Computed properties of Re3N2S3 (P-62m)

Re3N2S3 was derived from Re3P2S3 (P-62m; itself a randomly generated crystal) by replacing P by N.

How was it computed?
The geometry is from PBEsol (VASP, 520 eV cutoff) under symmetry constraints. Values from the machine-learned potential PET-OMAD-S follow a separate relaxation.

Computing times, on virtual CPUs of a shared server
Method | k-points | One run
PBEsol (VASP) | 6×6×13 | 2.3 min on 1 CPU
PET-OMAD-S | n/a | under 1 s on 1 CPU
One run is the wall time to compute the 8-atom cell from scratch, at fixed geometry with those k-points, plus any analysis of its bands, orbitals and charges, which differs between methods.

A machine-learned potential finds that this structure, once disturbed, distorts and gains at least 609 meV per atom. The density of states is a broadened average over interpolated bands, and can be 20% or more from the value at the Fermi level itself. The formation energy's elemental references include the S8 molecule.

Where are the atoms?
The crystal is hexagonal, P-62m (No. 189), with a = 6.565 Å, c = 2.669 Å. Its sites are N 2c (1/3, 2/3, 0); S 3g (0, 0.2378, 1/2); Re 3g (0, 0.5722, 1/2).

What is known of its stability?
At 0 K, PET-OMAD-S finds it unstable against strain. In PBEsol it is unstable against its elements.

What does the calculation predict?
Property | PBEsol | PET-OMAD-S
Formation energy (eV/atom) | 0.600 | 0.550
Volume per atom (Å³) | 12.45 | 12.38
Density of states at E_F (states/eV per atom) | 0.64 | n/a

It has no band gap in PBEsol, and the states at the Fermi level are mainly Re d.